Relaxed point defects in Bi2OSe2 (P4/nmm)

Each is one defect in a periodic cell, named by the atoms that it adds and removes. Nearby atoms may have rearranged, and its site needn't be the most stable one. Unless it was free, the lattice is the bulk crystal's, which may come from another functional.

Ga in place of one Bi atom (Bi31GaO16Se32), relaxed in r2SCAN+rVV10:
80
Lattice="8.0802 8.0802 0 -8.0802 8.0802 0 0 0 14.6206" pbc="T T T"
O -5.043 5.043 0.001
O -1.011 5.045 0
O 3.039 5.052 0.002
O -1.013 9.087 0
O -1.011 13.131 -0.001
Bi -3.027 5.041 1.224
Bi 1.009 5.048 1.212
Bi 5.053 5.053 1.225
Bi -7.044 9.088 1.198
Bi -3.043 9.087 1.208
Bi 1 9.088 1.204
Bi 5.046 9.087 1.205
Bi 1.009 13.127 1.212
Se -1.004 3.03 2.669
Se -5.047 7.068 2.679
Se -1.013 7.069 2.671
Se 3.031 7.067 2.668
Se -5.047 11.11 2.677
Se -1.016 11.107 2.671
Se 3.032 11.111 2.668
Se -1.004 15.149 2.668
Bi -0.951 3.017 5.304
Bi -5.015 7.078 5.336
Bi -0.979 7.062 5.321
Bi 3.067 7.067 5.311
Bi -5.015 11.103 5.336
Bi -0.979 11.119 5.319
Bi 3.068 11.115 5.309
Bi -0.949 15.166 5.301
Se -2.963 5.029 5.85
Se 1.058 9.09 5.843
Se 5.097 9.091 5.821
Se 1.061 5.047 5.854
Se -6.984 9.094 5.895
Se -2.973 9.092 5.86
Se 1.062 13.135 5.856
Se -2.962 13.158 5.854
Se 3.044 7.048 8.75
Se -0.83 2.856 8.762
Se -5.03 7.084 8.823
Se -0.978 7.064 8.779
Se -5.029 11.102 8.818
Se -0.979 11.119 8.78
Se 3.046 11.131 8.751
Se -0.826 15.329 8.759
Bi 4.899 9.087 9.224
Bi 0.974 4.993 9.31
Bi 4.96 4.977 9.26
Bi -3.118 5.127 9.261
Bi -3.122 9.092 9.309
Bi 0.942 9.087 9.288
Bi 0.972 13.189 9.307
Ga 0.192 1.011 9.841
Se 5.023 5.022 11.921
Se -3.056 5.073 11.924
Se -7.013 9.091 11.921
Se -3.032 9.088 11.949
Se 0.997 9.085 11.933
Se 5.031 9.085 11.882
Se 1 13.119 11.949
Se 1.003 5.051 11.952
Bi -0.993 3.027 13.405
Bi 3.069 3.068 13.388
Bi -5.014 7.03 13.388
Bi -1.008 7.064 13.387
Bi 3.04 7.071 13.386
Bi -1.007 11.112 13.386
Bi 3.039 11.105 13.387
Bi -0.994 15.147 13.404
O -1.006 1.008 14.611
O 1.005 3.032 14.604
O -3.035 7.06 14.61
O 1.01 7.068 14.602
O 5.051 7.07 14.602
O -5.054 9.087 14.604
O 3.036 9.088 14.613
O -3.035 11.116 14.61
O 1.01 11.109 14.602
O 5.051 11.106 14.602
O 1.005 15.142 14.603

Ga in place of one Bi atom (Bi31GaO16Se32, charge +2), loosely relaxed in r2SCAN+rVV10:
80
Lattice="8.0802 8.0802 0 -8.0802 8.0802 0 0 0 14.6206" pbc="T T T"
O -0.947 4.961 0.021
O 3.06 5.013 -0.001
O 1.048 7.037 0.033
O -0.952 9.044 0.04
O 3.048 9.041 0.015
O 7.11 8.974 0.054
O 1.747 1.778 0.514
Ga -7.475 8.446 1.116
Bi -2.919 4.897 1.228
Bi -3.024 13.016 1.239
Bi 1.045 13.011 1.179
Bi 1.078 4.994 1.322
Bi 1.085 9.027 1.253
Bi 5.061 8.979 1.255
Bi -2.784 8.991 1.355
Se -5.276 7.379 2.431
Se -0.952 3.036 2.649
Se 3.117 3.134 2.72
Se -1.069 7.082 2.72
Se 3.041 7.061 2.695
Se 7.153 7.181 2.668
Se -1.026 11.067 2.687
Se 3.055 11.119 2.674
Bi -5.115 7.255 5.1
Bi -1.017 3.161 5.29
Bi 3.084 3.209 5.321
Bi 3.042 11.198 5.322
Bi -1.036 7.175 5.423
Bi 3.044 7.164 5.354
Bi 7.155 7.237 5.41
Bi -1.004 11.183 5.363
Se -3.046 5.145 5.803
Se 1.032 13.224 5.79
Se 1.039 1.107 5.925
Se 1.008 5.15 5.864
Se 5.099 5.165 5.883
Se -3.042 9.175 5.853
Se 1.015 9.172 5.857
Se 5.078 9.181 5.851
Se -5.028 7.122 8.71
Se 7.093 7.113 8.747
Se 3.051 11.148 8.733
Se -0.988 3.077 8.783
Se 3.048 3.068 8.802
Se -0.993 7.117 8.765
Se 3.056 7.117 8.757
Se -0.988 11.147 8.758
Bi -3.05 5.094 9.2
Bi 5.029 5.051 9.177
Bi 1.025 13.162 9.216
Bi 1.01 5.065 9.294
Bi -3.04 9.109 9.35
Bi 1.011 9.113 9.285
Bi 5.062 9.128 9.262
Bi 0.992 1.03 9.387
Se -3.026 5.031 11.908
Se 1.034 9.046 11.935
Se 5.093 9.052 11.924
Se -3.05 13.053 11.891
Se 1.065 13.101 11.894
Se 1.038 4.977 11.959
Se -7.015 9.03 12.002
Se -3.052 9.039 11.998
Bi 3.182 3.214 13.214
Bi -4.939 6.731 13.259
Bi -1.019 2.822 13.4
Bi -0.966 6.965 13.443
Bi 3.035 7.048 13.41
Bi -0.987 11.014 13.401
Bi 3.048 10.977 13.367
Bi -1.024 15.001 13.352
O 1.048 2.976 14.606
O -2.992 7.028 14.613
O 5.06 7.039 14.602
O 1.039 11.038 14.594
O 5.087 11.023 14.606
O -3.033 11.063 14.601
O -0.989 13.036 14.597
O 3.051 13.015 14.59
O 0.955 15.025 14.577

Ga in place of one Bi atom (Bi31GaO16Se32, charge +4), loosely relaxed in r2SCAN+rVV10:
80
Lattice="8.0802 8.0802 0 -8.0802 8.0802 0 0 0 14.6206" pbc="T T T"
O -1.036 5.062 0.036
O -1.076 9.141 0
O 0.934 15.215 0.004
O -1.043 1.05 0.066
O -6.123 9.833 0.332
Ga 0.542 0.622 1.102
Bi 5.016 5.176 1.141
Bi -3.213 5.225 1.186
Bi -3.007 9.12 1.22
Bi 4.888 9.112 1.17
Bi 0.938 9.225 1.239
Bi 0.919 13.182 1.24
Bi 0.925 5.42 1.274
Se -5.146 7.186 2.584
Se 7.12 7.201 2.643
Se -1.025 7.041 2.705
Se 2.97 7.134 2.672
Se -1.11 11.161 2.675
Se 2.996 11.174 2.655
Se 0.468 2.603 2.754
Se 2.799 3.023 2.971
Bi -4.957 7.007 5.221
Bi 3.094 7.077 5.347
Bi -0.954 11.092 5.331
Bi 3.071 11.097 5.306
Bi -0.901 15.141 5.346
Bi -0.945 7.045 5.418
Bi -0.798 2.946 5.623
Bi -4.975 11.078 5.723
Se -2.99 4.984 5.764
Se -3.01 9.031 5.844
Se 5.075 9.068 5.762
Se -3.017 13.107 5.845
Se 1.027 13.107 5.826
Se 1.021 9.057 5.852
Se 1.028 5.025 5.97
Se -7.016 8.984 6.104
Se -0.976 2.976 8.591
Se -0.996 7.031 8.746
Se 3.028 7.042 8.74
Se -1.009 11.081 8.72
Se 3.038 11.076 8.715
Se -1.019 15.116 8.736
Se -5.025 7.023 8.76
Se -5.047 11.071 8.926
Bi -3.05 5.02 9.188
Bi 5.02 9.066 9.224
Bi -3.035 13.097 9.204
Bi 0.995 13.101 9.233
Bi -3.006 9.056 9.281
Bi 0.989 9.092 9.264
Bi 1.016 5.054 9.353
Bi -7.067 9.001 9.385
Se -3.029 5.038 11.895
Se 5 5.094 11.906
Se -3.05 9.099 11.932
Se 0.963 9.131 11.929
Se 5.04 9.159 11.902
Se 0.937 13.167 11.914
Se 0.965 1.062 12.006
Se 0.966 5.049 12.005
Bi 3.214 3.248 13.223
Bi -1.319 3.163 13.326
Bi -5.226 7.071 13.278
Bi -1.102 7.154 13.348
Bi 2.927 7.16 13.319
Bi 7.003 7.182 13.324
Bi -1.046 11.183 13.37
Bi 2.909 11.173 13.35
O -4.952 9.044 14.495
O 2.988 5.103 14.577
O -3.086 7.132 14.584
O 0.953 7.2 14.593
O 4.97 7.158 14.58
O 2.965 9.148 14.601
O -3.083 11.188 14.617
O 0.941 11.171 14.602
O 4.951 11.158 14.601
O -1.081 13.211 14.598
O 2.946 13.194 14.589

Ga in place of one Bi atom (Bi31GaO16Se32, charge +1, atomic moments summing to 0.7 μB), loosely relaxed in r2SCAN+rVV10:
80
Lattice="8.0802 8.0802 0 -8.0802 8.0802 0 0 0 14.6206" pbc="T T T"
O -3.012 3.013 0
O -0.997 5.037 0.012
O 3.02 5.038 0.013
O -5.06 5.061 0.014
O -3.039 7.082 0.001
O 1.012 7.071 0.028
O 5.067 7.084 0
O -1.008 9.089 0.043
O 3.033 9.09 0.043
O -3.041 11.095 0.001
O 1.013 11.106 0.027
O -0.998 13.142 0.013
Ga -7.069 9.089 0.249
Bi 1.017 5.005 1.243
Bi -3.078 9.091 1.241
Bi 5.114 9.09 1.24
Bi 1.017 13.179 1.243
Bi -3.026 5.053 1.276
Bi 1.017 9.09 1.253
Bi -3.025 13.125 1.276
Se -1.019 3.034 2.648
Se 3.024 3.03 2.645
Se -5.057 7.063 2.646
Se -1.03 7.054 2.672
Se 3.031 7.051 2.672
Se 7.058 7.058 2.652
Se -1.029 11.116 2.672
Se 3.036 11.122 2.673
Bi -1.016 3.027 5.271
Bi 3.03 3.031 5.267
Bi -5.048 7.06 5.268
Bi -1.015 7.062 5.32
Bi 3.027 7.062 5.321
Bi 7.063 7.062 5.276
Bi -1.014 11.109 5.32
Bi 3.029 11.108 5.32
Se 1 1.007 5.929
Se -3.045 5.044 5.895
Se 0.994 5.027 5.868
Se 5.034 5.047 5.897
Se -3.053 9.087 5.869
Se 0.992 9.087 5.851
Se 5.038 9.086 5.87
Se 0.996 13.146 5.869
Se 3.038 7.067 8.749
Se -1.004 3.032 8.768
Se -5.028 7.067 8.774
Se -0.99 7.068 8.751
Se -5.03 11.106 8.773
Se -0.992 11.111 8.752
Se 3.039 11.112 8.75
Se -1.006 15.141 8.773
Bi -3.027 5.049 9.295
Bi 1.011 5.039 9.318
Bi -7.071 9.087 9.278
Bi -3.028 9.089 9.32
Bi 1.009 9.09 9.315
Bi 5.054 9.088 9.318
Bi -3.031 13.127 9.294
Bi 1.011 13.137 9.319
Se -7.049 9.09 11.915
Se -3.02 5.053 11.952
Se 1.021 5.074 11.957
Se -3.006 9.091 11.96
Se 1.021 9.09 11.962
Se 5.04 9.089 11.957
Se -3.024 13.127 11.952
Se 1.02 13.106 11.959
Bi -1.061 3.088 13.371
Bi 3.081 3.084 13.369
Bi -4.998 7.018 13.372
Bi -0.994 7.09 13.435
Bi 3.016 7.089 13.436
Bi -0.993 11.09 13.435
Bi 3.015 11.09 13.436
Bi -1.063 15.093 13.371
O -0.905 1.007 14.604
O 1.014 2.924 14.587
O -7.067 7.171 14.589
O -5.153 9.087 14.602

Ga in place of one Bi atom (Bi31GaO16Se32, charge +3, atomic moments summing to 0.7 μB), loosely relaxed in r2SCAN+rVV10:
80
Lattice="8.0802 8.0802 0 -8.0802 8.0802 0 0 0 14.6206" pbc="T T T"
O 1.079 2.97 0.024
O -0.947 4.97 0.012
O 1.053 7.034 0.013
O -0.941 9.041 0.013
O 3.055 9.034 0.012
O 7.141 8.966 0.083
O 1.742 1.848 0.715
Bi -2.951 13.074 1.145
Bi -2.888 4.885 1.226
Ga -7.471 8.425 1.171
Bi 1.094 9.033 1.248
Bi 1.071 13.001 1.178
Bi 1.078 5.058 1.275
Bi -2.754 8.972 1.314
Bi 5.077 8.986 1.26
Se -5.305 7.438 2.444
Se -0.966 3.028 2.652
Se 3.041 3.067 2.732
Se 3.011 7.019 2.703
Se -1.092 7.078 2.71
Se 7.119 7.159 2.673
Se -1.053 11.049 2.676
Se 3.041 11.106 2.676
Bi -5.161 7.233 5.115
Bi -1.083 3.138 5.283
Bi -1.041 11.149 5.344
Bi 2.99 11.174 5.329
Bi 2.972 3.12 5.444
Bi 2.988 7.14 5.367
Bi -1.075 7.162 5.418
Bi 7.079 7.196 5.407
Se -3.07 5.14 5.787
Se 5.064 5.14 5.806
Se 5.047 9.161 5.844
Se 1.021 13.233 5.781
Se 1.023 1.091 5.942
Se 0.983 5.131 5.878
Se -3.058 9.164 5.877
Se 0.996 9.161 5.852
Se -5.033 7.129 8.717
Se 7.092 7.115 8.748
Se 3.052 11.152 8.733
Se -0.993 3.076 8.785
Se 3.037 3.066 8.768
Se -0.998 7.119 8.764
Se 3.048 7.116 8.758
Se -0.988 11.15 8.752
Bi -3.05 5.088 9.212
Bi 5.033 5.05 9.156
Bi 1.048 13.16 9.222
Bi 1.02 5.062 9.299
Bi -3.027 9.109 9.34
Bi 1.034 9.122 9.273
Bi 5.066 9.134 9.267
Bi 1.007 1.025 9.401
Se -3.012 5.03 11.913
Se 1.054 9.045 11.927
Se 5.114 9.058 11.935
Se -3.036 13.07 11.864
Se 1.076 13.111 11.901
Se 1.043 4.967 11.961
Se -6.995 9.024 12.024
Se -3.036 9.042 11.988
Bi 3.218 3.24 13.188
Bi -4.922 6.716 13.258
Bi -0.963 15.033 13.331
Bi -1.002 2.805 13.41
Bi -0.972 6.958 13.405
Bi 3.045 7.057 13.384
Bi -0.97 11.006 13.366
Bi 3.053 10.968 13.359
O 3.07 5.03 14.6
O -2.969 7.014 14.601
O 5.082 7.027 14.592
O 1.045 11.04 14.592
O 5.106 11.01 14.613
O -3.008 11.095 14.564
O 3.053 13.014 14.593
O -0.982 13.053 14.582
O 0.964 15.044 14.596

Ga in place of one Bi atom (Bi31GaO16Se32, charge -2), relaxed in r2SCAN+rVV10:
80
Lattice="8.0802 8.0802 0 -8.0802 8.0802 0 0 0 14.6206" pbc="T T T"
O -5.053 9.089 0.009
O -1.022 9.089 -0.001
O 3.024 9.089 0
O 7.06 9.089 0.009
Bi 1.006 1.008 1.207
Bi -3.033 5.046 1.18
Bi 1.007 5.049 1.199
Bi 5.047 5.05 1.18
Bi -3.035 9.089 1.202
Bi 1.003 9.088 1.195
Bi 5.051 9.089 1.195
Bi 1.006 13.128 1.198
Se -1.021 3.024 2.709
Se 3.011 3.025 2.7
Se -5.069 7.067 2.701
Se -1.027 7.068 2.697
Se 3.016 7.07 2.694
Se 7.058 7.069 2.708
Se -1.027 11.104 2.696
Se 3.013 11.103 2.695
Bi -0.999 7.066 5.344
Bi 3.051 7.07 5.341
Bi -0.998 11.113 5.344
Bi 3.051 11.109 5.342
Bi -0.98 3.017 5.365
Bi -5.042 7.085 5.355
Bi -5.042 11.095 5.355
Bi -0.979 15.163 5.363
Se 1.037 9.09 5.849
Se -2.997 5.043 5.855
Se 1.044 5.052 5.859
Se -7.031 9.09 5.892
Se -2.994 9.091 5.86
Se 5.086 9.088 5.859
Se -2.995 13.139 5.854
Se 1.044 13.13 5.858
Se -0.904 2.949 8.839
Se -5.045 7.116 8.826
Se -0.961 7.067 8.766
Se 3.067 7.087 8.784
Se -5.052 11.065 8.826
Se -0.96 11.117 8.766
Se 3.068 11.098 8.783
Se -0.904 15.231 8.836
Bi -3.068 5.045 9.231
Bi 5.01 5.055 9.231
Bi 0.943 4.954 9.287
Bi -3.146 9.093 9.294
Bi 0.953 9.092 9.275
Bi 5.062 9.091 9.288
Bi 0.945 13.229 9.287
Ga 0.97 1.009 9.378
Se 1 1.009 11.922
Se -3.045 5.043 11.916
Se 0.996 5.041 11.95
Se 5.036 5.057 11.916
Se 0.995 9.087 11.936
Se -3.049 9.088 11.962
Se 5.037 9.087 11.951
Se 0.995 13.137 11.951
Bi -0.968 2.999 13.337
Bi -5.078 7.1 13.348
Bi -5.078 11.077 13.348
Bi -0.967 15.178 13.337
Bi -1.021 7.058 13.38
Bi 3.044 7.06 13.381
Bi -1.021 11.118 13.38
Bi 3.044 11.116 13.38
O 1.003 3.035 14.619
O -1.011 5.047 14.619
O 3.018 5.054 14.618
O -3.039 7.066 14.606
O 0.997 7.07 14.606
O 5.038 7.071 14.603
O -3.039 11.11 14.606
O 0.997 11.107 14.606
O 5.038 11.106 14.602
O -1.011 13.131 14.619
O 3.018 13.124 14.618
O 1.003 15.142 14.619

Ga in place of one Bi atom (Bi31GaO16Se32, charge -1, atomic moments summing to 0.7 μB), loosely relaxed in r2SCAN+rVV10:
80
Lattice="8.0802 8.0802 0 -8.0802 8.0802 0 0 0 14.6206" pbc="T T T"
Bi -3.028 5.048 1.194
Bi 1.012 5.048 1.202
Bi -7.065 9.088 1.209
Bi -3.034 9.09 1.203
Bi 1.011 9.089 1.201
Bi 5.056 9.089 1.198
Bi -3.028 13.13 1.194
Bi 1.011 13.13 1.202
Se -1.016 3.023 2.693
Se 3.019 3.025 2.692
Se -5.06 7.07 2.691
Se -1.021 7.068 2.684
Se 3.021 7.069 2.681
Se 7.064 7.071 2.693
Se -1.021 11.108 2.684
Se 3.021 11.107 2.681
Bi -0.975 3.016 5.345
Bi -5.047 7.077 5.341
Bi -0.993 7.06 5.327
Bi 3.05 7.068 5.326
Bi -5.045 11.1 5.341
Bi -0.993 11.117 5.327
Bi 3.05 11.11 5.326
Bi -0.973 15.163 5.346
Se 1.033 9.089 5.848
Se -2.998 5.043 5.857
Se 1.04 5.049 5.859
Se -7.031 9.091 5.891
Se -3.001 9.088 5.859
Se 5.082 9.089 5.855
Se -2.997 13.138 5.857
Se 1.039 13.127 5.861
Se -0.853 2.892 8.819
Se -5.083 7.14 8.84
Se -0.98 7.067 8.779
Se 3.066 7.073 8.784
Se -5.083 11.036 8.834
Se -0.981 11.117 8.78
Se 3.066 11.11 8.785
Se -0.85 15.292 8.819
Bi -3.099 5.083 9.25
Bi 0.946 4.977 9.291
Bi 4.981 5.019 9.25
Bi -3.119 9.09 9.305
Bi 0.961 9.092 9.286
Bi 5.046 9.091 9.29
Bi 0.947 13.204 9.292
Ga 0.834 1.013 9.504
Se 0.995 1.01 11.903
Se 0.998 5.045 11.946
Se 5.028 5.042 11.914
Se -3.054 5.056 11.914
Se 0.997 9.088 11.938
Se 5.033 9.087 11.945
Se 0.998 13.13 11.947
Se -3.037 9.089 11.953
Bi -0.981 3.015 13.361
Bi -5.054 7.078 13.363
Bi -1.01 7.064 13.382
Bi 3.043 7.064 13.383
Bi -5.055 11.098 13.363
Bi -1.01 11.113 13.382
Bi 3.044 11.112 13.383
Bi -0.981 15.163 13.361
O -1.01 1.009 14.619
O 1.003 3.028 14.605
O -1.011 5.045 14.615
O 3.026 5.048 14.617
O -3.037 7.067 14.604
O 1.002 7.068 14.606
O 5.043 7.069 14.601
O -5.053 9.09 14.619
O -1.014 9.089 14.619
O 3.027 9.089 14.618
O -3.037 11.111 14.604
O 1.002 11.109 14.606
O 5.043 11.108 14.601
O -1.011 13.133 14.616
O 3.026 13.131 14.617
O 1.003 15.15 14.606
